Relaxed structures: Ga(010) on Ta-ended TaN(10−11) (tungsten carbide structure)

The metal film is strained to fit the substrate, and the learned potential PET-MAD placed it. DFT then relaxed the substrate's upper half and the film's two nearest planes, with the rest of the film rigid.

The strained film alone (84 Ga atoms), relaxed in r2SCAN+rVV10:
84
Lattice="-9.2614 -2.7372 0 2.9932 -13.6862 0 0 0 30.5656" pbc="T T F"
Ga -3.57 -12.56 14.917
Ga -1.327 -5.905 14.949
Ga 0.118 -12.691 15.06
Ga -3.764 -5.438 15.199
Ga -1.735 -10.794 15.254
Ga 1.342 -6.583 15.423
Ga -4.595 -3.162 15.475
Ga -0.863 -8.382 15.643
Ga -3.066 -14.839 15.937
Ga 1.94 -11.096 15.9
Ga -2.709 -1.393 16.099
Ga -5.64 -11.97 16.201
Ga 0 -4.213 16.227
Ga -4.685 -7.456 16.388
Ga 1.135 -8.83 17.286
Ga -2.494 -3.928 17.306
Ga -7.11 -3.353 17.252
Ga -0.15 -1.898 17.302
Ga -5.239 -14.607 17.362
Ga -2.864 -8.876 17.444
Ga -7.06 -7.277 17.387
Ga 1.695 -13.239 17.5
Ga -3.196 -11.454 17.476
Ga -0.26 -11.238 17.459
Ga -5.927 -9.71 17.46
Ga -5.313 -5.122 17.497
Ga -1.498 -13.592 17.588
Ga -1.163 -6.622 17.608
Ga -0.998 -14.857 19.828
Ga -5.394 -14.075 19.828
Ga 0.687 -12.964 19.828
Ga -3.71 -12.182 19.828
Ga -0.53 -10.555 19.828
Ga -4.926 -9.773 19.828
Ga 1.155 -8.662 19.828
Ga -3.242 -7.88 19.828
Ga -7.639 -7.098 19.828
Ga -0.062 -6.254 19.828
Ga -4.459 -5.472 19.828
Ga -2.774 -3.579 19.828
Ga -7.171 -2.797 19.828
Ga 0.406 -1.952 19.828
Ga -3.196 -14.466 21.253
Ga 2.885 -13.355 21.253
Ga -1.511 -12.573 21.253
Ga -5.908 -11.791 21.253
Ga 1.669 -10.946 21.253
Ga -2.728 -10.164 21.253
Ga -7.125 -9.382 21.253
Ga -1.043 -8.271 21.253
Ga -5.44 -7.489 21.253
Ga -2.26 -5.863 21.253
Ga -6.657 -5.081 21.253
Ga -0.576 -3.97 21.253
Ga -4.972 -3.188 21.253
Ga -1.792 -1.561 21.253
Ga -5.628 -16.225 23.61
Ga -3.944 -14.333 23.61
Ga -0.764 -12.706 23.61
Ga -5.16 -11.924 23.61
Ga 0.921 -10.813 23.61
Ga -3.476 -10.031 23.61
Ga -0.296 -8.405 23.61
Ga -4.693 -7.622 23.61
Ga 1.389 -6.512 23.61
Ga -3.008 -5.73 23.61
Ga -7.405 -4.948 23.61
Ga 0.172 -4.103 23.61
Ga -4.225 -3.321 23.61
Ga -2.54 -1.428 23.61
Ga -1.745 -14.724 25.035
Ga -6.142 -13.941 25.035
Ga 1.435 -13.097 25.035
Ga -2.962 -12.315 25.035
Ga -1.277 -10.422 25.035
Ga -5.674 -9.64 25.035
Ga 1.903 -8.795 25.035
Ga -2.494 -8.013 25.035
Ga -6.891 -7.231 25.035
Ga -0.809 -6.121 25.035
Ga -5.206 -5.339 25.035
Ga -2.026 -3.712 25.035
Ga -6.423 -2.93 25.035
Ga -0.342 -1.819 25.035

The substrate's slab alone (60 N and 60 Ta atoms), relaxed in r2SCAN+rVV10:
120
Lattice="-9.2614 -2.7372 0 2.9932 -13.6862 0 0 0 30.5656" pbc="T T F"
N -4.264 -14.056 5.5
N -0.155 -14.056 5.5
N -7.327 -11.319 5.5
N -3.219 -11.319 5.5
N 0.889 -11.319 5.5
N -6.283 -8.582 5.5
N -2.174 -8.582 5.5
N -5.238 -5.844 5.5
N -1.13 -5.844 5.5
N -8.302 -3.107 5.5
N -4.193 -3.107 5.5
N -0.085 -3.107 5.5
Ta -6.135 -14.909 5.764
Ta -2.027 -14.909 5.764
Ta -5.091 -12.172 5.764
Ta -0.982 -12.172 5.764
Ta -4.046 -9.435 5.764
Ta 0.062 -9.435 5.764
Ta -7.11 -6.698 5.764
Ta -3.001 -6.698 5.764
Ta 1.107 -6.698 5.764
Ta -6.065 -3.961 5.764
Ta -1.957 -3.961 5.764
Ta -0.912 -1.223 5.764
N -6.166 -13.329 7.324
N -2.058 -13.329 7.324
N 2.05 -13.329 7.324
N -5.122 -10.591 7.324
N -1.013 -10.591 7.324
N -4.077 -7.854 7.324
N 0.032 -7.854 7.324
N -7.141 -5.117 7.324
N -3.032 -5.117 7.324
N 1.076 -5.117 7.324
N -6.096 -2.38 7.324
N -1.988 -2.38 7.324
Ta -4.118 -14.109 7.636
Ta -0.01 -14.109 7.636
Ta -7.182 -11.372 7.636
Ta -3.074 -11.372 7.636
Ta 1.035 -11.372 7.636
Ta -6.137 -8.635 7.636
Ta -2.029 -8.635 7.636
Ta -5.093 -5.898 7.636
Ta -0.984 -5.898 7.636
Ta -8.156 -3.16 7.636
Ta -4.048 -3.16 7.636
Ta 0.06 -3.16 7.636
N -5.118 -15.294 9.235
N -4.073 -12.557 9.235
N 0.035 -12.557 9.235
N -7.137 -9.82 9.235
N -3.028 -9.82 9.235
N 1.08 -9.82 9.235
N -6.092 -7.083 9.235
N -1.984 -7.083 9.235
N -5.047 -4.346 9.235
N -0.939 -4.346 9.235
N -4.003 -1.608 9.235
N 0.106 -1.608 9.235
Ta -6.127 -13.341 9.552
Ta -2.019 -13.341 9.552
Ta 2.089 -13.341 9.552
Ta -5.083 -10.604 9.552
Ta -0.974 -10.604 9.552
Ta -4.038 -7.867 9.552
Ta 0.07 -7.867 9.552
Ta -7.102 -5.13 9.552
Ta -2.993 -5.13 9.552
Ta 1.115 -5.13 9.552
Ta -6.057 -2.392 9.552
Ta -1.948 -2.392 9.552
N -3.013 -14.529 11.167
N -6.076 -11.792 11.167
N -1.968 -11.792 11.167
N 2.14 -11.792 11.167
N -5.032 -9.055 11.167
N -0.923 -9.055 11.167
N -8.095 -6.318 11.167
N -3.987 -6.318 11.167
N 0.121 -6.318 11.167
N -7.051 -3.58 11.167
N -2.942 -3.58 11.167
N -1.898 -0.843 11.167
Ta -5.077 -15.309 11.458
Ta -4.033 -12.572 11.458
Ta 0.076 -12.572 11.458
Ta -7.096 -9.835 11.458
Ta -2.988 -9.835 11.458
Ta 1.12 -9.835 11.458
Ta -6.052 -7.097 11.458
Ta -1.943 -7.097 11.458
Ta -5.007 -4.36 11.458
Ta -0.899 -4.36 11.458
Ta -3.962 -1.623 11.458
Ta 0.146 -1.623 11.458
N -4.992 -13.774 12.994
N -0.884 -13.774 12.994
N -3.947 -11.036 12.994
N 0.161 -11.036 12.994
N -7.011 -8.299 12.994
N -2.902 -8.299 12.994
N 1.206 -8.299 12.994
N -5.966 -5.562 12.994
N -1.858 -5.562 12.994
N -9.03 -2.825 12.994
N -4.921 -2.825 12.994
N -0.813 -2.825 12.994
Ta -2.993 -14.537 13.332
Ta -6.057 -11.799 13.332
Ta -1.948 -11.799 13.332
Ta 2.16 -11.799 13.332
Ta -5.012 -9.062 13.332
Ta -0.903 -9.062 13.332
Ta -8.075 -6.325 13.332
Ta -3.967 -6.325 13.332
Ta 0.141 -6.325 13.332
Ta -7.031 -3.588 13.332
Ta -2.922 -3.588 13.332
Ta -1.878 -0.85 13.332

The strained film alone (84 Ga atoms), relaxed in r2SCAN+rVV10:
84
Lattice="-9.2614 -2.7372 0 2.9932 -13.6862 0 0 0 30.5656" pbc="T T F"
Ga -5.564 -16.139 15.217
Ga -3.857 -14.212 15.186
Ga -0.7 -12.62 15.217
Ga -5.096 -11.838 15.217
Ga 1.008 -10.693 15.186
Ga -3.389 -9.911 15.186
Ga -7.786 -9.129 15.186
Ga -0.232 -8.319 15.217
Ga -4.628 -7.537 15.217
Ga -2.921 -5.61 15.186
Ga -7.318 -4.828 15.186
Ga 0.236 -4.017 15.217
Ga -4.16 -3.235 15.217
Ga -2.453 -1.308 15.186
Ga -1.643 -14.606 16.843
Ga -6.039 -13.823 16.843
Ga 1.472 -13.03 16.847
Ga -2.925 -12.248 16.847
Ga -7.321 -11.466 16.847
Ga -1.175 -10.304 16.843
Ga -5.572 -9.522 16.843
Ga -2.457 -7.946 16.847
Ga -6.854 -7.164 16.847
Ga -0.707 -6.003 16.843
Ga -5.104 -5.221 16.843
Ga -1.989 -3.645 16.847
Ga -6.386 -2.863 16.847
Ga -0.239 -1.701 16.843
Ga -0.92 -14.749 19.287
Ga -5.317 -13.967 19.287
Ga 0.765 -12.856 19.287
Ga -3.632 -12.074 19.287
Ga -0.452 -10.448 19.287
Ga -4.849 -9.666 19.287
Ga 1.232 -8.555 19.287
Ga -3.164 -7.773 19.287
Ga -7.561 -6.991 19.287
Ga 0.016 -6.146 19.287
Ga -4.381 -5.364 19.287
Ga -8.778 -4.582 19.287
Ga -2.696 -3.472 19.287
Ga -7.093 -2.689 19.287
Ga -6.298 -15.985 20.712
Ga -3.118 -14.358 20.712
Ga -1.434 -12.465 20.712
Ga -5.83 -11.683 20.712
Ga 1.746 -10.839 20.712
Ga -2.651 -10.057 20.712
Ga -7.047 -9.275 20.712
Ga -0.966 -8.164 20.712
Ga -5.363 -7.382 20.712
Ga -2.183 -5.755 20.712
Ga -6.579 -4.973 20.712
Ga -0.498 -3.863 20.712
Ga -4.895 -3.081 20.712
Ga -1.715 -1.454 20.712
Ga -5.551 -16.118 23.069
Ga -3.866 -14.225 23.069
Ga -0.686 -12.598 23.069
Ga -5.083 -11.816 23.069
Ga 0.999 -10.706 23.069
Ga -3.398 -9.924 23.069
Ga -7.795 -9.142 23.069
Ga -0.218 -8.297 23.069
Ga -4.615 -7.515 23.069
Ga -2.93 -5.622 23.069
Ga -7.327 -4.84 23.069
Ga 0.25 -3.996 23.069
Ga -4.147 -3.214 23.069
Ga -2.462 -1.321 23.069
Ga -1.668 -14.616 24.494
Ga -6.064 -13.834 24.494
Ga 1.512 -12.989 24.494
Ga -2.885 -12.207 24.494
Ga -7.281 -11.425 24.494
Ga -1.2 -10.315 24.494
Ga -5.597 -9.533 24.494
Ga -2.417 -7.906 24.494
Ga -6.813 -7.124 24.494
Ga -0.732 -6.013 24.494
Ga -5.129 -5.231 24.494
Ga -1.949 -3.605 24.494
Ga -6.346 -2.823 24.494
Ga -0.264 -1.712 24.494
